Relaxed surfaces of TiZn12S13 (I-4)

Miller indices refer to the conventional cell with roughly a = 13.9 Å, c = 5.5 Å. A slab's termination, or an adsorbate's site, needn't be the most stable one. Unless it was free, the lattice is the bulk crystal's, which may come from another functional.

A (100) slab with H added as an adsorbate (1 H, 52 S, 4 Ti and 48 Zn atoms, net moment 1 μB), relaxed in RPBE with the first 84 atoms held:
105
Lattice="11.0699 0 0 5.5347 14.1114 0 0 0 30.3679" pbc="T T F"
Zn 4.893 7.251 6.53
Zn 10.428 7.251 6.53
Zn 3.352 5.445 6.9
Zn 8.887 5.445 6.9
S 4.057 9.414 7.077
S 9.591 9.414 7.077
S 6.889 6.545 7.735
S 12.424 6.545 7.735
S 4.184 3.674 8.185
S 9.719 3.674 8.185
Zn 5.267 10.557 8.571
Zn 10.802 10.557 8.571
Zn 8.301 8.198 8.659
Zn 13.836 8.198 8.659
S 1.336 0.97 9.017
S 6.871 0.97 9.017
Zn 5.492 5.326 9.248
Zn 11.027 5.326 9.248
S 9.774 12.536 9.374
S 15.308 12.536 9.374
Zn 2.712 2.821 9.713
Zn 8.247 2.821 9.713
S 6.978 9.801 9.93
S 12.513 9.801 9.93
Ti 0.017 0.013 10.442
Ti 5.551 0.013 10.442
S 4.163 7.081 10.375
S 9.698 7.081 10.375
S 6.928 4.361 10.959
S 12.463 4.361 10.959
Zn 8.364 11.444 10.955
Zn 13.899 11.444 10.955
S 4.188 1.639 11.515
S 9.723 1.639 11.515
Zn 5.548 8.633 11.479
Zn 11.082 8.633 11.479
Zn 2.808 5.99 11.958
Zn 8.343 5.99 11.958
S 6.937 13.045 12.088
S 12.472 13.045 12.088
Zn 5.62 3.292 12.585
Zn 11.155 3.292 12.585
S 4.171 10.307 12.585
S 9.706 10.307 12.585
S 6.943 7.591 13.113
S 12.478 7.591 13.113
Zn 2.815 0.59 13.18
Zn 8.35 0.59 13.18
S 4.174 4.88 13.637
S 9.709 4.88 13.637
Zn 5.507 11.914 13.712
Zn 11.042 11.914 13.712
S 1.407 2.175 14.231
S 6.942 2.175 14.231
Zn 8.275 9.253 14.156
Zn 13.81 9.253 14.156
Zn 5.583 6.465 14.688
Zn 11.117 6.465 14.688
S 9.71 13.576 14.755
S 15.245 13.576 14.755
Zn 2.852 3.764 15.283
Zn 8.387 3.764 15.283
S 6.938 10.86 15.283
S 12.473 10.86 15.283
S 4.17 8.121 15.78
S 9.705 8.121 15.78
Zn 5.576 1.066 15.909
Zn 11.111 1.066 15.909
S 6.956 5.416 16.353
S 12.491 5.416 16.353
Zn 8.315 12.533 16.388
Zn 13.85 12.533 16.388
S 4.161 2.694 16.908
S 9.696 2.694 16.908
Zn 5.597 9.723 16.913
Zn 11.132 9.723 16.913
Ti 2.783 7.043 17.426
Ti 8.318 7.043 17.426
S 6.93 14.086 17.493
S 12.465 14.086 17.493
S 9.745 11.366 17.938
S 15.28 11.366 17.938
Zn 5.479 4.235 18.156
Zn 11.014 4.235 18.156
Zn 2.75 1.73 18.545
S 6.942 8.633 18.526
S 12.499 8.641 18.512
Zn 8.258 1.731 18.569
S 9.653 6.038 18.849
S 4.097 6.025 18.857
Zn 5.516 12.939 19.131
Zn 8.022 10.54 19.233
Zn 11.075 12.949 19.17
Zn 13.548 10.567 19.266
S 1.446 3.339 19.696
S 6.989 3.37 19.682
S 9.633 0.441 20.139
S 4.163 0.56 20.118
Zn 11.449 1.67 20.734
S 12.342 11.737 20.782
S 6.838 11.764 20.757
Zn 6.238 1.685 21.048
Zn 7.889 13.728 21.116
Zn 13.105 13.849 21.438
H 1.361 0.787 21.86

A (100) slab with H added as an adsorbate (1 H, 52 S, 4 Ti and 48 Zn atoms, net moment 1 μB), relaxed in RPBE with the first 84 atoms held:
105
Lattice="11.0699 0 0 5.5347 14.1114 0 0 0 30.3679" pbc="T T F"
Zn 4.893 7.251 6.53
Zn 10.428 7.251 6.53
Zn 3.352 5.445 6.9
Zn 8.887 5.445 6.9
S 4.057 9.414 7.077
S 9.591 9.414 7.077
S 6.889 6.545 7.735
S 12.424 6.545 7.735
S 4.184 3.674 8.185
S 9.719 3.674 8.185
Zn 5.267 10.557 8.571
Zn 10.802 10.557 8.571
Zn 8.301 8.198 8.659
Zn 13.836 8.198 8.659
S 1.336 0.97 9.017
S 6.871 0.97 9.017
Zn 5.492 5.326 9.248
Zn 11.027 5.326 9.248
S 9.774 12.536 9.374
S 15.308 12.536 9.374
Zn 2.712 2.821 9.713
Zn 8.247 2.821 9.713
S 6.978 9.801 9.93
S 12.513 9.801 9.93
Ti 0.017 0.013 10.442
Ti 5.551 0.013 10.442
S 4.163 7.081 10.375
S 9.698 7.081 10.375
S 6.928 4.361 10.959
S 12.463 4.361 10.959
Zn 8.364 11.444 10.955
Zn 13.899 11.444 10.955
S 4.188 1.639 11.515
S 9.723 1.639 11.515
Zn 5.548 8.633 11.479
Zn 11.082 8.633 11.479
Zn 2.808 5.99 11.958
Zn 8.343 5.99 11.958
S 6.937 13.045 12.088
S 12.472 13.045 12.088
Zn 5.62 3.292 12.585
Zn 11.155 3.292 12.585
S 4.171 10.307 12.585
S 9.706 10.307 12.585
S 6.943 7.591 13.113
S 12.478 7.591 13.113
Zn 2.815 0.59 13.18
Zn 8.35 0.59 13.18
S 4.174 4.88 13.637
S 9.709 4.88 13.637
Zn 5.507 11.914 13.712
Zn 11.042 11.914 13.712
S 1.407 2.175 14.231
S 6.942 2.175 14.231
Zn 8.275 9.253 14.156
Zn 13.81 9.253 14.156
Zn 5.583 6.465 14.688
Zn 11.117 6.465 14.688
S 9.71 13.576 14.755
S 15.245 13.576 14.755
Zn 2.852 3.764 15.283
Zn 8.387 3.764 15.283
S 6.938 10.86 15.283
S 12.473 10.86 15.283
S 4.17 8.121 15.78
S 9.705 8.121 15.78
Zn 5.576 1.066 15.909
Zn 11.111 1.066 15.909
S 6.956 5.416 16.353
S 12.491 5.416 16.353
Zn 8.315 12.533 16.388
Zn 13.85 12.533 16.388
S 4.161 2.694 16.908
S 9.696 2.694 16.908
Zn 5.597 9.723 16.913
Zn 11.132 9.723 16.913
Ti 2.783 7.043 17.426
Ti 8.318 7.043 17.426
S 6.93 14.086 17.493
S 12.465 14.086 17.493
S 9.745 11.366 17.938
S 15.28 11.366 17.938
Zn 5.479 4.235 18.156
Zn 11.014 4.235 18.156
Zn 2.811 1.606 18.522
S 6.947 8.617 18.515
S 12.496 8.63 18.502
Zn 8.262 1.74 18.605
S 4.024 5.95 18.906
S 9.663 6.039 18.85
Zn 8.031 10.531 19.241
Zn 5.523 12.943 19.194
Zn 11.085 12.937 19.185
Zn 13.554 10.558 19.262
S 1.373 3.192 19.673
S 6.974 3.374 19.687
H 2.278 4.208 19.786
S 4.17 0.53 20.149
S 9.686 0.491 20.174
S 6.867 11.733 20.766
S 12.363 11.728 20.781
Zn 6.256 1.646 21.058
Zn 7.895 13.745 21.265
Zn 13.203 13.846 21.324
Zn 0.465 1.089 21.635

A (100) slab (52 S, 4 Ti and 48 Zn atoms), relaxed in RPBE with the first 84 atoms held:
104
Lattice="11.0699 0 0 5.5347 14.1114 0 0 0 30.3679" pbc="T T F"
Zn 4.893 7.251 6.53
Zn 10.428 7.251 6.53
Zn 3.352 5.445 6.9
Zn 8.887 5.445 6.9
S 4.057 9.414 7.077
S 9.591 9.414 7.077
S 6.889 6.545 7.735
S 12.424 6.545 7.735
S 4.184 3.674 8.185
S 9.719 3.674 8.185
Zn 5.267 10.557 8.571
Zn 10.802 10.557 8.571
Zn 8.301 8.198 8.659
Zn 13.836 8.198 8.659
S 1.336 0.97 9.017
S 6.871 0.97 9.017
Zn 5.492 5.326 9.248
Zn 11.027 5.326 9.248
S 9.774 12.536 9.374
S 15.308 12.536 9.374
Zn 2.712 2.821 9.713
Zn 8.247 2.821 9.713
S 6.978 9.801 9.93
S 12.513 9.801 9.93
Ti 0.017 0.013 10.442
Ti 5.551 0.013 10.442
S 4.163 7.081 10.375
S 9.698 7.081 10.375
S 6.928 4.361 10.959
S 12.463 4.361 10.959
Zn 8.364 11.444 10.955
Zn 13.899 11.444 10.955
S 4.188 1.639 11.515
S 9.723 1.639 11.515
Zn 5.548 8.633 11.479
Zn 11.082 8.633 11.479
Zn 2.808 5.99 11.958
Zn 8.343 5.99 11.958
S 6.937 13.045 12.088
S 12.472 13.045 12.088
Zn 5.62 3.292 12.585
Zn 11.155 3.292 12.585
S 4.171 10.307 12.585
S 9.706 10.307 12.585
S 6.943 7.591 13.113
S 12.478 7.591 13.113
Zn 2.815 0.59 13.18
Zn 8.35 0.59 13.18
S 4.174 4.88 13.637
S 9.709 4.88 13.637
Zn 5.507 11.914 13.712
Zn 11.042 11.914 13.712
S 1.407 2.175 14.231
S 6.942 2.175 14.231
Zn 8.275 9.253 14.156
Zn 13.81 9.253 14.156
Zn 5.583 6.465 14.688
Zn 11.117 6.465 14.688
S 9.71 13.576 14.755
S 15.245 13.576 14.755
Zn 2.852 3.764 15.283
Zn 8.387 3.764 15.283
S 6.938 10.86 15.283
S 12.473 10.86 15.283
S 4.17 8.121 15.78
S 9.705 8.121 15.78
Zn 5.576 1.066 15.909
Zn 11.111 1.066 15.909
S 6.956 5.416 16.353
S 12.491 5.416 16.353
Zn 8.315 12.533 16.388
Zn 13.85 12.533 16.388
S 4.161 2.694 16.908
S 9.696 2.694 16.908
Zn 5.597 9.723 16.913
Zn 11.132 9.723 16.913
Ti 2.783 7.043 17.426
Ti 8.318 7.043 17.426
S 6.93 14.086 17.493
S 12.465 14.086 17.493
S 9.745 11.366 17.938
S 15.28 11.366 17.938
Zn 5.479 4.235 18.156
Zn 11.014 4.235 18.156
S 7.007 8.632 18.497
S 12.544 8.633 18.496
Zn 2.723 1.73 18.621
Zn 8.259 1.73 18.622
S 4.107 6.084 18.846
S 9.638 6.082 18.848
Zn 5.533 12.972 19.209
Zn 11.067 12.972 19.21
Zn 8.036 10.612 19.299
Zn 13.571 10.613 19.299
S 1.416 3.382 19.683
S 6.95 3.381 19.683
S 4.122 0.513 20.131
S 9.656 0.51 20.132
S 6.825 11.757 20.789
S 12.36 11.757 20.791
Zn 6.118 1.613 20.972
Zn 11.654 1.613 20.969
Zn 7.66 13.921 21.342
Zn 13.196 13.921 21.343
